Relaxed point defects in RbCuTe (P63/mmc)

Each is one defect in a periodic cell, named by the atoms that it adds and removes. Nearby atoms may have rearranged, and its site needn't be the most stable one. Unless it was free, the lattice is the bulk crystal's, which may come from another functional.

One Te vacancy (Cu18Rb18Te17, charge +2), relaxed in r2SCAN+rVV10:
53
Lattice="0 0 10.5908 13.3318 0 0 6.6659 11.5457 0" pbc="T T T"
Te 6.751 1.217 2.647
Te 11.039 1.214 2.644
Cu 8.897 2.606 2.645
Cu 5.014 2.894 2.645
Cu 12.781 2.888 2.646
Te 8.898 5.145 2.645
Te 4.432 5.237 2.647
Te 13.364 5.233 2.643
Cu 6.701 6.417 2.646
Cu 11.098 6.41 2.646
Cu 15.562 6.461 2.644
Te 6.561 8.965 2.644
Te 11.224 8.959 2.645
Te 15.555 8.973 2.645
Cu 8.893 9.611 2.647
Cu 13.391 10.241 2.645
Cu 17.717 10.239 2.645
Rb 15.558 3.863 5.298
Rb 11.122 11.536 5.295
Rb 19.988 11.541 5.294
Rb 6.716 3.876 5.369
Rb 11.069 3.873 5.365
Rb 8.892 7.65 5.364
Rb 13.354 7.705 5.359
Rb 17.76 7.709 5.359
Rb 15.557 11.522 5.359
Cu 2.223 1.282 7.942
Cu 6.665 1.282 7.946
Cu 11.115 1.281 7.941
Te 4.441 2.558 7.94
Te 8.889 2.555 7.942
Te 13.336 2.561 7.938
Cu 4.445 5.125 7.942
Cu 8.887 5.129 7.941
Cu 13.335 5.128 7.944
Te 6.658 6.413 7.941
Te 11.115 6.411 7.938
Te 15.557 6.404 7.942
Cu 6.67 8.981 7.944
Cu 11.11 8.979 7.941
Cu 15.555 8.977 7.943
Te 8.889 10.266 7.941
Te 13.328 10.262 7.936
Te 17.78 10.262 7.943
Rb 6.715 3.874 10.513
Rb 11.068 3.875 10.515
Rb 8.892 7.649 10.517
Rb 13.352 7.704 10.525
Rb 17.761 7.705 10.519
Rb 15.554 11.523 10.52
Rb 15.561 3.864 10.585
Rb 11.125 11.537 10.585
Rb 19.991 11.538 10.585

One Te vacancy (Cu18Rb18Te17, charge -2), relaxed in r2SCAN+rVV10:
53
Lattice="0 0 10.5908 13.3318 0 0 6.6659 11.5457 0" pbc="T T T"
Rb 8.948 0.004 0.009
Rb 11.161 3.806 0.032
Rb 6.665 3.854 0.026
Rb 8.889 7.722 0.013
Rb 13.351 7.691 0.005
Rb 17.776 7.723 0.004
Rb 6.67 11.53 0.039
Rb 4.304 0.123 0.129
Rb 2.266 3.745 0.096
Cu 13.396 2.508 2.35
Te 6.67 1.29 2.541
Cu 8.888 2.561 2.643
Te 4.451 5.127 2.612
Te 13.329 5.123 2.65
Te 8.895 5.156 2.646
Cu 6.642 6.429 2.555
Cu 15.558 6.409 2.633
Te 11.105 9.014 2.612
Te 15.559 8.977 2.648
Cu 8.889 10.286 2.622
Cu 13.347 10.28 2.56
Cu 11.135 6.435 2.662
Te 6.679 9.013 2.697
Cu 17.77 10.278 2.742
Te 11.113 1.291 2.754
Cu 4.312 2.472 2.951
Rb 0.183 0.134 5.16
Rb 2.199 3.784 5.217
Rb 6.601 3.802 5.249
Rb 11.115 11.533 5.247
Rb 8.842 0.001 5.284
Rb 11.123 3.862 5.278
Rb 4.445 7.677 5.285
Rb 8.898 7.711 5.285
Rb 13.348 7.711 5.293
Cu 2.23 1.282 7.94
Cu 11.126 1.281 7.944
Te 8.892 2.565 7.943
Te 13.341 2.563 7.936
Cu 4.452 5.124 7.946
Cu 8.892 5.131 7.94
Cu 13.343 5.124 7.945
Te 6.67 6.405 7.939
Te 11.115 6.407 7.949
Te 15.561 6.394 7.949
Cu 6.671 8.982 7.935
Cu 15.556 8.978 7.946
Te 8.889 10.263 7.942
Te 17.785 10.263 7.886
Cu 6.667 1.285 7.956
Te 4.446 2.565 7.953
Cu 11.107 8.985 7.959
Te 13.325 10.266 7.985

One Te vacancy (Cu18Rb18Te17, charge +1, atomic moments summing to 0.3 μB), relaxed in r2SCAN+rVV10:
53
Lattice="0 0 10.5908 13.3318 0 0 6.6659 11.5457 0" pbc="T T T"
Rb 0.042 0.02 0.04
Rb 4.41 0.022 0.036
Rb 2.227 3.804 0.028
Te 6.73 1.228 2.647
Te 11.058 1.233 2.642
Cu 8.893 2.59 2.645
Cu 12.971 2.772 2.645
Te 8.894 5.138 2.645
Te 4.43 5.201 2.649
Te 13.352 5.197 2.642
Cu 6.68 6.406 2.646
Cu 11.106 6.406 2.65
Cu 15.554 6.449 2.644
Te 6.619 8.962 2.641
Te 11.165 8.962 2.646
Te 15.561 8.983 2.644
Cu 8.892 9.915 2.646
Cu 13.355 10.232 2.645
Cu 17.761 10.238 2.647
Cu 4.834 2.783 2.652
Rb 0.042 0.022 5.249
Rb 4.409 0.02 5.25
Rb 2.226 3.804 5.258
Rb 6.697 3.862 5.339
Rb 11.09 3.86 5.335
Rb 8.892 7.679 5.331
Rb 13.348 7.702 5.336
Rb 17.768 7.709 5.339
Rb 15.562 11.527 5.339
Cu 2.224 1.281 7.943
Cu 6.664 1.282 7.946
Cu 11.117 1.28 7.94
Te 4.442 2.559 7.941
Te 8.89 2.559 7.941
Te 13.336 2.56 7.941
Cu 4.444 5.124 7.944
Cu 8.89 5.13 7.944
Cu 13.336 5.125 7.944
Te 6.664 6.411 7.94
Te 11.114 6.411 7.941
Te 15.556 6.402 7.941
Cu 6.673 8.98 7.943
Cu 11.107 8.98 7.945
Cu 15.555 8.981 7.944
Te 8.89 10.266 7.94
Te 13.321 10.266 7.94
Te 17.789 10.264 7.939
Rb 6.696 3.862 10.542
Rb 11.09 3.86 10.543
Rb 8.892 7.679 10.549
Rb 13.347 7.707 10.538
Rb 17.766 7.704 10.542
Rb 15.554 11.527 10.541

One Te vacancy (Cu18Rb18Te17, charge -1, atomic moments summing to 0.5 μB), relaxed in r2SCAN+rVV10:
53
Lattice="0 0 10.5908 13.3318 0 0 6.6659 11.5457 0" pbc="T T T"
Rb 8.915 0.006 0.002
Rb 6.657 3.844 0.02
Rb 11.153 3.815 0.021
Rb 8.889 7.712 0.008
Rb 13.341 7.697 0.004
Rb 0.036 0.021 0.057
Rb 4.337 0.094 0.111
Rb 2.246 3.746 0.096
Cu 13.371 2.536 2.473
Te 6.688 1.275 2.593
Cu 8.893 2.564 2.639
Te 4.445 5.147 2.622
Te 8.895 5.144 2.647
Cu 6.656 6.418 2.638
Cu 15.551 6.415 2.642
Te 11.098 9.002 2.637
Te 15.557 8.98 2.645
Cu 8.888 10.272 2.641
Cu 13.338 10.264 2.634
Te 11.112 1.283 2.683
Te 13.333 5.126 2.654
Cu 11.128 6.424 2.652
Te 6.68 9 2.654
Cu 17.777 10.269 2.655
Cu 4.442 2.555 2.879
Rb 4.41 0.024 5.227
Rb 0.131 0.094 5.174
Rb 2.213 3.761 5.201
Rb 8.874 0.008 5.282
Rb 6.618 3.813 5.264
Rb 11.125 3.844 5.275
Rb 4.446 7.692 5.283
Rb 8.892 7.704 5.286
Rb 13.346 7.704 5.29
Cu 2.223 1.282 7.939
Cu 6.663 1.287 7.947
Cu 11.118 1.282 7.936
Te 8.89 2.565 7.938
Te 13.336 2.561 7.935
Cu 4.444 5.124 7.95
Cu 8.89 5.129 7.94
Cu 13.338 5.124 7.938
Te 6.668 6.407 7.939
Te 11.112 6.409 7.945
Te 15.556 6.399 7.943
Cu 6.671 8.981 7.935
Cu 15.554 8.98 7.941
Te 8.889 10.264 7.942
Te 13.322 10.269 7.95
Te 17.787 10.266 7.919
Te 4.44 2.562 7.953
Cu 11.108 8.983 7.951
Rb 17.772 7.711 10.586

One Rb vacancy (Cu18Rb17Te18, charge -1), relaxed in r2SCAN+rVV10:
53
Lattice="0 0 10.5908 13.3318 0 0 6.6659 11.5457 0" pbc="T T T"
Rb 13.329 7.701 0.003
Te 6.665 1.287 2.624
Cu 4.431 2.565 2.648
Cu 8.898 2.563 2.649
Cu 13.329 2.558 2.649
Te 4.439 5.138 2.612
Te 8.888 5.137 2.609
Te 13.33 5.138 2.642
Cu 6.662 6.428 2.647
Cu 11.107 6.421 2.636
Cu 15.55 6.421 2.637
Te 11.105 8.988 2.647
Te 15.556 8.988 2.65
Cu 8.869 10.276 2.648
Cu 13.33 10.267 2.638
Te 2.214 1.286 2.671
Te 11.116 1.284 2.676
Te 6.665 8.99 2.674
Cu 17.79 10.274 2.65
Rb 4.443 0.002 5.288
Rb 8.883 0.003 5.29
Rb 13.327 0.001 5.288
Rb 6.661 3.851 5.277
Rb 11.103 3.856 5.288
Rb 15.55 3.854 5.287
Rb 8.885 7.693 5.289
Rb 13.329 7.699 5.301
Rb 17.772 7.696 5.291
Cu 2.201 1.271 7.936
Cu 6.662 1.283 7.95
Cu 11.121 1.273 7.935
Te 4.436 2.56 7.933
Te 8.886 2.56 7.935
Te 13.326 2.557 7.902
Cu 4.44 5.128 7.949
Cu 13.329 5.116 7.938
Te 6.661 6.411 7.938
Cu 6.662 8.992 7.933
Cu 11.095 8.983 7.937
Cu 15.563 8.984 7.936
Te 8.877 10.262 7.899
Te 17.778 10.264 7.903
Cu 8.884 5.128 7.95
Te 11.104 6.41 7.964
Te 15.551 6.41 7.962
Te 13.328 10.261 7.959
Rb 4.332 0.002 10.583
Rb 8.992 0.003 10.585
Rb 6.661 3.848 10.576
Rb 11.16 3.756 10.582
Rb 15.495 3.755 10.581
Rb 8.83 7.795 10.583
Rb 17.825 7.793 10.584

One interstitial Te atom (Cu18Rb18Te19, charge -2), relaxed in r2SCAN+rVV10:
55
Lattice="0 0 10.5908 13.3318 0 0 6.6659 11.5457 0" pbc="T T T"
Te 2.223 1.253 0.737
Cu 4.035 2.26 2.507
Cu 13.737 2.307 2.522
Cu 8.875 10.705 2.49
Te 6.6 1.278 2.605
Te 11.183 1.289 2.612
Cu 8.887 2.516 2.585
Te 4.419 5.064 2.599
Te 8.886 5.121 2.616
Te 13.368 5.065 2.601
Cu 6.63 6.424 2.574
Cu 11.144 6.415 2.59
Cu 15.56 6.415 2.646
Te 6.716 9.029 2.602
Te 11.069 9.018 2.599
Te 15.559 8.98 2.611
Cu 13.329 10.248 2.644
Cu 17.782 10.26 2.652
Te 2.215 1.253 4.094
Rb 8.884 0.022 5.212
Rb 6.568 3.776 5.212
Rb 11.198 3.78 5.214
Rb 4.48 7.658 5.207
Rb 13.301 7.663 5.209
Rb 8.883 7.772 5.211
Rb 15.566 4.149 5.391
Rb 11.381 11.365 5.407
Rb 19.716 11.359 5.41
Cu 6.662 1.27 7.933
Cu 11.115 1.278 7.927
Te 4.435 2.534 7.91
Te 8.885 2.538 7.901
Te 13.343 2.535 7.903
Cu 4.465 5.092 7.91
Cu 8.888 5.094 7.891
Cu 13.313 5.09 7.904
Te 6.672 6.377 7.89
Te 11.103 6.379 7.885
Te 15.551 6.45 7.861
Cu 6.691 8.938 7.913
Cu 11.083 8.939 7.902
Cu 15.554 8.943 7.862
Te 8.886 10.244 7.919
Te 13.392 10.19 7.86
Te 17.714 10.193 7.864
Cu 2.229 1.269 8.674
Rb 11.532 11.272 10.449
Rb 19.564 11.283 10.449
Rb 15.556 4.312 10.453
Rb 8.89 0.01 10.56
Rb 6.597 3.789 10.583
Rb 11.183 3.793 10.577
Rb 4.469 7.669 10.56
Rb 8.893 7.746 10.578
Rb 13.308 7.66 10.566

One interstitial Te atom (Cu18Rb18Te19, charge -1, atomic moments summing to 0.6 μB), loosely relaxed in r2SCAN+rVV10:
55
Lattice="0 0 10.5908 13.3318 0 0 6.6659 11.5457 0" pbc="T T T"
Te 2.227 1.265 0.769
Cu 4.126 2.342 2.477
Cu 13.642 2.352 2.477
Cu 8.886 10.593 2.452
Te 6.614 1.277 2.615
Te 11.166 1.281 2.615
Cu 8.888 2.527 2.604
Te 4.419 5.059 2.609
Te 8.889 5.119 2.641
Te 13.363 5.063 2.607
Cu 6.641 6.405 2.604
Cu 11.136 6.404 2.609
Te 6.705 9.009 2.611
Te 11.075 9.007 2.604
Te 15.556 8.973 2.602
Cu 15.558 6.408 2.663
Cu 13.33 10.248 2.659
Cu 17.779 10.252 2.661
Te 2.214 1.25 3.886
Rb 8.888 0.019 5.214
Rb 6.589 3.783 5.235
Rb 11.191 3.784 5.238
Rb 4.478 7.66 5.213
Rb 13.302 7.661 5.208
Rb 8.887 7.762 5.236
Rb 15.552 4.11 5.409
Rb 11.355 11.381 5.416
Rb 19.747 11.381 5.424
Te 15.553 6.456 7.846
Cu 15.554 8.951 7.844
Te 13.389 10.196 7.846
Cu 6.672 1.262 7.936
Cu 11.103 1.268 7.944
Te 4.443 2.54 7.936
Te 8.885 2.54 7.903
Te 13.333 2.542 7.946
Cu 4.46 5.106 7.921
Cu 8.886 5.095 7.894
Cu 13.316 5.107 7.923
Te 6.673 6.382 7.894
Te 11.099 6.38 7.889
Cu 6.679 8.942 7.924
Cu 11.097 8.939 7.915
Te 8.889 10.248 7.944
Te 17.716 10.198 7.855
Cu 2.224 1.273 8.509
Rb 15.556 4.348 10.464
Rb 11.559 11.261 10.462
Rb 19.551 11.267 10.471
Rb 8.888 0.004 10.562
Rb 6.623 3.803 10.579
Rb 11.148 3.81 10.579
Rb 4.466 7.664 10.564
Rb 8.891 7.714 10.575
Rb 13.31 7.663 10.562

One interstitial Rb atom (Cu18Rb19Te18, charge +1), loosely relaxed in r2SCAN+rVV10:
55
Lattice="0 0 10.5908 13.3318 0 0 6.6659 11.5457 0" pbc="T T T"
Rb 6.672 3.851 0.005
Rb 11.107 3.85 0.001
Rb 15.565 4.413 0.02
Rb 19.465 11.248 0.022
Rb 11.611 11.276 0.024
Cu 8.892 2.575 2.639
Te 8.892 5.134 2.649
Cu 6.675 6.414 2.642
Te 15.56 8.988 2.619
Te 6.672 1.299 2.671
Te 11.114 1.3 2.673
Cu 4.43 2.561 2.749
Cu 13.357 2.561 2.735
Te 4.456 5.134 2.66
Te 13.328 5.134 2.658
Cu 11.106 6.414 2.65
Cu 15.558 6.438 2.683
Te 6.679 8.979 2.66
Te 11.106 8.981 2.657
Cu 8.893 10.29 2.724
Cu 13.351 10.262 2.688
Cu 17.765 10.263 2.716
Te 2.229 1.288 3.109
Rb 8.885 0.026 5.269
Rb 6.679 3.854 5.307
Rb 11.097 3.856 5.298
Rb 15.554 3.966 5.322
Rb 4.468 7.68 5.263
Rb 8.891 7.682 5.296
Rb 13.309 7.683 5.262
Rb 11.212 11.481 5.326
Rb 19.899 11.48 5.318
Cu 2.222 1.28 7.532
Cu 15.546 8.963 7.846
Te 17.734 10.233 7.84
Cu 11.091 1.269 7.945
Te 13.326 2.555 7.948
Cu 8.888 5.129 7.918
Te 11.107 6.409 7.95
Te 15.55 6.436 7.851
Cu 6.651 8.966 7.944
Cu 11.117 8.969 7.949
Te 13.362 10.236 7.855
Te 8.882 10.259 7.944
Cu 6.678 1.272 7.95
Te 4.442 2.557 7.953
Te 8.885 2.564 7.956
Cu 4.446 5.136 7.954
Cu 13.326 5.133 7.955
Te 6.665 6.406 7.952
Rb 2.196 1.265 10.421
Rb 8.885 0.016 10.573
Rb 4.459 7.683 10.567
Rb 8.89 7.688 10.587
Rb 13.317 7.685 10.566

One interstitial Cu atom (Cu19Rb18Te18, charge +1), relaxed in r2SCAN+rVV10:
55
Lattice="0 0 10.5908 13.3318 0 0 6.6659 11.5457 0" pbc="T T T"
Rb 13.335 7.693 0.006
Cu 13.324 0.007 2.646
Te 2.291 1.321 2.641
Te 6.666 1.266 2.64
Te 11.046 1.319 2.645
Cu 13.335 2.532 2.644
Cu 4.547 2.639 2.643
Cu 8.78 2.641 2.645
Te 13.335 5.114 2.64
Te 4.431 5.162 2.638
Te 8.911 5.162 2.638
Cu 6.67 6.327 2.643
Cu 11.135 6.427 2.644
Cu 15.535 6.425 2.645
Te 6.672 8.945 2.643
Te 11.102 8.991 2.64
Te 15.568 8.99 2.639
Cu 13.334 10.249 2.646
Cu 8.872 10.285 2.648
Cu 17.798 10.285 2.647
Rb 2.233 3.867 5.309
Rb 6.668 3.851 5.307
Rb 11.107 3.867 5.309
Rb 8.905 7.686 5.308
Rb 13.333 7.694 5.29
Rb 17.764 7.688 5.31
Rb 11.135 11.536 5.309
Rb 15.536 11.538 5.31
Rb 0.006 0.002 5.583
Cu 2.232 1.281 7.944
Cu 6.667 1.281 7.937
Cu 11.103 1.281 7.944
Te 4.444 2.561 7.936
Te 8.889 2.561 7.937
Te 13.332 2.594 7.942
Cu 4.447 5.128 7.939
Cu 8.887 5.128 7.942
Cu 13.333 5.151 7.943
Te 6.666 6.412 7.938
Te 11.11 6.406 7.935
Te 15.555 6.407 7.936
Cu 6.669 8.97 7.942
Cu 11.138 8.96 7.94
Cu 15.531 8.962 7.943
Te 8.924 10.237 7.938
Te 17.745 10.238 7.935
Te 13.333 10.26 7.937
Rb 0.006 0.001 10.296
Rb 6.668 3.851 10.58
Rb 11.109 3.865 10.572
Rb 15.561 3.865 10.571
Rb 8.905 7.688 10.572
Rb 17.764 7.689 10.571
Rb 11.13 11.536 10.572
Rb 15.537 11.536 10.571

Te in place of one Rb atom (Cu18Rb17Te19, charge -1), loosely relaxed in r2SCAN+rVV10:
54
Lattice="0 0 10.5908 13.3318 0 0 6.6659 11.5457 0" pbc="T T T"
Rb 10.963 11.506 -0.001
Rb 15.685 11.532 0.011
Cu 13.366 2.463 2.255
Te 6.652 1.252 2.625
Cu 8.881 2.535 2.644
Cu 4.44 2.554 2.644
Te 8.88 5.109 2.58
Te 13.346 5.075 2.629
Cu 6.674 6.422 2.629
Cu 11.121 6.364 2.615
Cu 15.546 6.403 2.637
Te 11.113 8.935 2.648
Te 15.554 8.964 2.639
Cu 17.779 10.272 2.629
Te 4.457 5.128 2.696
Te 6.655 8.974 2.676
Cu 8.887 10.207 2.684
Cu 13.323 10.233 2.654
Te 2.254 1.209 2.794
Te 11.087 1.271 2.794
Rb 6.658 3.81 5.299
Rb 11.076 3.849 5.258
Rb 15.511 3.78 5.287
Rb 8.875 7.628 5.28
Rb 4.445 7.685 5.291
Rb 13.31 7.67 5.285
Rb 6.656 11.514 5.294
Rb 11.123 11.511 5.326
Rb 15.503 11.501 5.307
Te 13.243 2.539 7.793
Te 8.881 10.21 7.802
Cu 11.051 1.237 7.901
Te 4.371 2.531 7.938
Te 8.838 2.529 7.942
Cu 4.43 5.102 7.935
Cu 8.864 5.096 7.943
Cu 13.319 5.113 7.947
Te 6.645 6.381 7.95
Te 15.539 6.408 7.881
Cu 11.083 8.942 7.927
Cu 6.666 8.959 7.914
Te 17.772 10.231 7.884
Cu 6.607 1.256 7.961
Te 11.088 6.37 7.957
Cu 15.549 8.979 7.961
Te 13.308 10.231 8
Cu 2.111 1.237 8.32
Te 13.974 1.233 10.557
Rb 11.13 3.721 10.579
Rb 6.645 3.812 10.586
Rb 2.391 4.111 10.581
Rb 13.318 7.671 10.578
Rb 4.506 7.802 10.584
Rb 8.821 7.796 10.569

Te in place of one Rb atom (Cu18Rb17Te19, charge -3), relaxed in r2SCAN+rVV10:
54
Lattice="0 0 10.5908 13.3318 0 0 6.6659 11.5457 0" pbc="T T T"
Te 19.364 11.357 0.071
Cu 18.011 10.43 2.187
Te 6.644 1.281 2.515
Te 4.44 5.118 2.492
Te 8.909 5.155 2.542
Cu 15.567 6.46 2.548
Cu 4.416 2.554 2.642
Te 13.351 5.138 2.618
Cu 6.672 6.383 2.638
Cu 11.127 6.424 2.57
Te 11.114 8.989 2.635
Te 15.653 9.031 2.561
Cu 13.372 10.235 2.552
Cu 13.289 2.539 2.749
Cu 8.848 2.604 2.654
Cu 8.848 10.251 2.747
Te 2.215 1.284 2.802
Te 6.69 8.89 2.923
Te 11.02 1.382 3.009
Rb 4.517 0.007 5.247
Rb 8.711 0.028 5.239
Rb 2.276 3.907 5.243
Rb 4.426 7.496 5.221
Rb 6.708 3.841 5.279
Rb 13.357 7.692 5.277
Rb 19.941 11.504 5.264
Rb 11.064 3.925 5.368
Rb 8.893 7.618 5.365
Te 17.559 10.104 7.379
Te 13.39 2.576 7.695
Te 8.928 10.301 7.705
Cu 2.262 1.303 7.81
Cu 6.705 1.279 7.943
Te 4.474 2.549 7.905
Cu 4.476 5.11 7.943
Cu 13.291 5.107 7.946
Te 6.667 6.392 7.936
Cu 11.063 8.93 7.949
Cu 15.424 8.886 7.853
Te 8.958 2.478 7.962
Cu 8.815 5.026 8.03
Te 15.529 6.34 8.003
Te 13.259 10.236 7.986
Te 11.053 6.365 8.081
Cu 11.723 0.766 8.446
Cu 6.528 10.059 8.528
Rb 6.696 3.836 10.547
Rb 4.553 7.884 10.472
Rb 8.668 7.967 10.546
Rb 15.688 11.516 10.511
Rb 4.202 0 10.566
Rb 11.243 3.525 10.588
Rb 2.1 3.616 10.562
Rb 13.322 7.683 10.58

Te in place of one Rb atom (Cu18Rb17Te19, charge -2, atomic moments summing to 0.7 μB), relaxed in r2SCAN+rVV10:
54
Lattice="0 0 10.5908 13.3318 0 0 6.6659 11.5457 0" pbc="T T T"
Rb 11.23 3.624 0.033
Cu 17.961 10.426 2.16
Te 4.454 5.121 2.53
Cu 15.585 6.45 2.545
Te 6.643 1.271 2.586
Cu 4.415 2.556 2.646
Cu 8.856 2.59 2.647
Te 8.912 5.149 2.583
Te 13.372 5.124 2.63
Cu 11.144 6.404 2.618
Te 11.132 8.971 2.641
Te 15.668 9.022 2.589
Cu 13.38 10.223 2.594
Te 2.213 1.262 2.724
Cu 13.306 2.53 2.728
Cu 6.68 6.402 2.655
Cu 8.882 10.237 2.665
Te 6.697 8.934 2.799
Te 11.046 1.363 2.98
Rb 8.76 0.001 5.237
Rb 4.494 7.555 5.238
Rb 6.723 3.813 5.284
Rb 2.277 3.858 5.252
Rb 8.877 7.651 5.35
Rb 13.37 7.662 5.274
Rb 6.653 11.501 5.266
Rb 11.145 11.539 5.251
Rb 11.09 3.911 5.353
Te 17.609 10.147 7.487
Te 13.354 2.55 7.734
Cu 2.239 1.299 7.849
Te 8.945 10.293 7.778
Cu 6.71 1.25 7.939
Te 4.479 2.525 7.913
Cu 4.503 5.087 7.939
Cu 13.337 5.085 7.92
Te 6.709 6.348 7.925
Cu 11.084 8.899 7.938
Cu 15.46 8.879 7.894
Te 13.277 10.208 7.939
Te 8.985 2.449 7.979
Cu 8.878 5.013 8.027
Te 11.097 6.347 8.039
Te 15.572 6.337 7.972
Cu 11.264 1.041 8.331
Cu 6.563 10.169 8.564
Rb 4.578 7.847 10.465
Rb 8.748 7.859 10.539
Te 19.024 11.495 10.55
Rb 2.137 3.661 10.558
Rb 6.706 3.819 10.559
Rb 13.353 7.659 10.584
Rb 10.952 11.535 10.583
Rb 15.489 11.502 10.563

Rb in place of one Te atom (Cu18Rb19Te17, charge +1), relaxed in r2SCAN+rVV10:
54
Lattice="0 0 10.5908 13.3318 0 0 6.6659 11.5457 0" pbc="T T T"
Te 6.749 1.215 2.649
Te 11.033 1.225 2.647
Cu 8.889 2.588 2.647
Cu 4.933 2.84 2.635
Cu 12.915 2.79 2.646
Te 8.89 5.129 2.646
Te 4.423 5.223 2.647
Te 13.337 5.201 2.643
Cu 6.676 6.383 2.645
Cu 15.535 6.451 2.647
Te 6.608 8.923 2.647
Te 11.16 8.927 2.646
Te 15.556 8.985 2.648
Cu 8.883 9.856 2.648
Cu 13.337 10.217 2.647
Cu 17.768 10.229 2.649
Rb 2.284 1.375 2.659
Cu 11.101 6.388 2.65
Rb 6.693 3.863 5.337
Rb 11.092 3.859 5.326
Rb 8.89 7.685 5.321
Rb 13.34 7.705 5.332
Rb 17.768 7.714 5.341
Rb 11.211 11.476 5.347
Rb 15.562 11.528 5.341
Rb 19.908 11.488 5.339
Rb 15.549 3.972 5.365
Cu 2.223 1.279 7.945
Cu 6.668 1.281 7.943
Cu 11.111 1.282 7.942
Te 4.442 2.561 7.941
Te 8.889 2.558 7.939
Te 13.334 2.561 7.941
Cu 4.446 5.131 7.944
Cu 8.888 5.13 7.94
Cu 13.331 5.13 7.944
Te 6.662 6.415 7.94
Te 11.112 6.412 7.942
Te 15.554 6.429 7.941
Cu 6.669 8.979 7.942
Cu 11.11 8.976 7.94
Cu 15.557 8.982 7.941
Te 8.888 10.261 7.942
Te 13.344 10.253 7.94
Te 17.768 10.255 7.942
Rb 6.695 3.866 10.55
Rb 15.552 3.965 10.523
Rb 11.205 11.482 10.539
Rb 15.555 11.529 10.549
Rb 11.095 3.856 10.559
Rb 8.887 7.687 10.569
Rb 13.338 7.706 10.554
Rb 17.768 7.709 10.554
Rb 19.91 11.488 10.555

Rb in place of one Te atom (Cu18Rb19Te17, charge +3), loosely relaxed in r2SCAN+rVV10:
54
Lattice="0 0 10.5908 13.3318 0 0 6.6659 11.5457 0" pbc="T T T"
Te 6.757 1.201 2.648
Te 11.033 1.195 2.646
Cu 8.901 2.61 2.647
Cu 5.103 2.94 2.646
Cu 12.71 2.915 2.645
Te 8.896 5.144 2.645
Te 4.422 5.243 2.647
Te 13.361 5.232 2.647
Cu 6.706 6.42 2.647
Cu 11.085 6.419 2.648
Cu 15.553 6.457 2.646
Te 6.548 8.973 2.647
Te 11.224 8.976 2.648
Te 15.551 8.963 2.647
Cu 8.885 9.562 2.648
Cu 13.397 10.233 2.647
Cu 17.704 10.228 2.649
Rb 2.263 1.336 2.659
Rb 6.727 3.882 5.391
Rb 11.057 3.877 5.384
Rb 15.553 4 5.411
Rb 8.887 7.64 5.381
Rb 13.347 7.7 5.369
Rb 17.762 7.704 5.371
Rb 11.238 11.467 5.402
Rb 15.557 11.518 5.373
Rb 19.876 11.472 5.395
Cu 2.222 1.276 7.946
Cu 6.668 1.279 7.944
Cu 11.11 1.278 7.943
Te 8.889 2.549 7.943
Te 4.436 2.556 7.942
Te 13.338 2.558 7.939
Cu 4.446 5.129 7.942
Cu 8.887 5.127 7.944
Cu 13.329 5.13 7.942
Te 6.658 6.416 7.942
Te 11.115 6.415 7.942
Te 15.554 6.426 7.946
Cu 6.662 8.978 7.941
Cu 11.115 8.977 7.942
Cu 15.554 8.974 7.94
Te 8.887 10.261 7.94
Te 13.351 10.251 7.944
Te 17.757 10.25 7.945
Rb 6.727 3.88 10.495
Rb 11.055 3.878 10.501
Rb 15.554 3.996 10.476
Rb 8.89 7.64 10.504
Rb 13.345 7.702 10.516
Rb 17.76 7.702 10.515
Rb 11.237 11.468 10.486
Rb 15.554 11.52 10.512
Rb 19.881 11.474 10.49

Rb in place of one Te atom (Cu18Rb19Te17, charge -1), relaxed in r2SCAN+rVV10:
54
Lattice="0 0 10.5908 13.3318 0 0 6.6659 11.5457 0" pbc="T T T"
Rb 11.099 3.83 0.024
Rb 6.668 3.867 0.033
Rb 8.855 7.691 0.018
Rb 19.888 11.489 0.039
Rb 2.981 1.646 1.792
Te 6.609 1.259 2.483
Te 4.387 5.096 2.544
Cu 8.795 2.557 2.552
Cu 13.235 2.552 2.635
Te 8.87 5.141 2.648
Cu 6.589 6.356 2.554
Cu 11.105 6.415 2.642
Cu 15.532 6.41 2.647
Te 11.081 8.986 2.637
Te 15.516 8.969 2.634
Cu 13.316 10.267 2.561
Te 11.016 1.279 2.663
Te 13.305 5.117 2.655
Te 6.585 8.927 2.654
Cu 8.817 10.096 2.662
Cu 17.722 10.266 2.652
Cu 4.799 2.753 3.739
Rb 0.07 0.056 5.211
Rb 8.811 0.054 5.225
Rb 4.437 7.628 5.24
Rb 13.301 7.679 5.234
Rb 11.1 3.808 5.278
Rb 15.498 3.792 5.317
Rb 8.844 7.695 5.289
Rb 11.062 11.501 5.332
Rb 6.833 3.957 5.429
Te 15.544 6.428 7.824
Cu 11.103 8.977 7.845
Te 13.365 10.235 7.81
Te 17.777 10.261 7.834
Cu 11.108 1.276 7.922
Cu 4.428 5.109 7.943
Cu 13.316 5.126 7.852
Te 11.098 6.408 7.935
Cu 6.66 8.979 7.925
Cu 15.573 8.975 7.855
Cu 6.654 1.282 7.95
Te 8.888 2.552 7.979
Te 13.32 2.555 7.992
Cu 8.883 5.13 7.954
Te 6.645 6.418 7.985
Te 8.872 10.26 7.981
Cu 2.213 1.282 8.144
Te 4.421 2.548 8.179
Rb 11.352 11.246 10.408
Rb 15.413 4.166 10.453
Rb 17.718 7.743 10.549
Rb 15.582 11.492 10.536
Rb 13.331 7.691 10.553
